Relaxed structures from a DFT study of the gas-phase ligand exchange MoH2Cp2 + AlH3 → MoH3Cp + AlH2Cp

They can include metastable forms and fragments. Learned potentials proposed many of the starting structures.

A free molecule (5 C, 8 H and 1 Mo atoms, triplet), relaxed in ωB97X-D3(BJ):
14
pbc="F F F"
Mo 1.016 0.394 0.491
C -1.269 0.668 0.124
H -1.828 1.468 0.605
C -0.631 0.732 -1.14
H -0.612 1.596 -1.804
C -0.017 -0.535 -1.395
H 0.552 -0.8 -2.287
C -0.274 -1.383 -0.29
H 0.055 -2.414 -0.178
C -1.017 -0.628 0.668
H -1.363 -0.991 1.636
H 2.185 -0.822 0.772
H 2.329 0.83 1.485
H 0.874 1.886 1.313

A free molecule (5 C, 8 H and 1 Mo atoms, singlet), relaxed in ωB97X-D3(BJ):
14
pbc="F F F"
Mo 0.02 -0.342 1.159
C 1.189 0.684 -0.424
H 2.068 1.284 -0.188
C -0.137 1.188 -0.567
H -0.442 2.225 -0.442
C -0.992 0.105 -0.874
H -2.068 0.165 -1.024
C -0.208 -1.083 -0.925
H -0.591 -2.081 -1.139
C 1.165 -0.735 -0.667
H 2.028 -1.398 -0.735
H -1.632 -0.55 1.23
H -0.232 1.203 1.727
H -0.168 -0.665 2.869

The reactants' complex (1 Al, 10 C, 15 H and 1 Mo atoms, singlet), relaxed in ωB97X-D3(BJ):
27
pbc="F F F"
Mo 0.187 -0.048 -0.01
C -0.911 -2.052 0.26
H -1.912 -2.116 0.684
C 0.314 -2.068 0.994
H 0.415 -2.203 2.069
C 1.371 -1.946 0.036
H 2.436 -1.964 0.26
C 0.794 -1.847 -1.273
H 1.332 -1.752 -2.215
C -0.615 -1.925 -1.123
H -1.357 -1.856 -1.916
C 0.503 2.185 -0.572
H -0.124 2.692 -1.302
C 1.689 1.452 -0.837
H 2.165 1.338 -1.809
C 2.156 0.926 0.412
H 3.07 0.353 0.557
C 1.245 1.32 1.444
H 1.333 1.117 2.509
C 0.225 2.099 0.818
H -0.634 2.548 1.315
H -0.868 0.401 -1.227
H -1.124 0.174 1.02
Al -2.644 0.717 -0.017
H -3.263 -0.417 -0.972
H -2.55 2.215 -0.591
H -3.235 0.657 1.485

An intermediate (1 Al, 10 C, 15 H and 1 Mo atoms, singlet), relaxed in ωB97X-D3(BJ):
27
pbc="F F F"
Mo -0.258 0.287 0.253
C -0.753 -1.676 1.322
H -1.237 -1.693 2.298
C 0.645 -1.586 1.086
H 1.41 -1.52 1.859
C 0.827 -1.594 -0.341
H 1.822 -1.59 -0.791
C -0.393 -2.226 -1.018
H -0.36 -3.331 -1.084
C -1.374 -1.705 0.035
H -2.46 -1.75 -0.075
C 1.75 1.387 0.009
H 2.6 0.906 -0.471
C 1.432 1.349 1.404
H 2.021 0.871 2.184
C 0.237 2.093 1.598
H -0.249 2.288 2.551
C -0.186 2.589 0.323
H -1.062 3.206 0.133
C 0.763 2.166 -0.648
H 0.723 2.37 -1.716
H -1.853 0.746 0.04
H -1.317 0.389 1.528
Al -0.621 -0.967 -2.505
H 0.689 -0.6 -3.359
H -0.75 0.406 -1.4
H -2.048 -0.815 -3.215
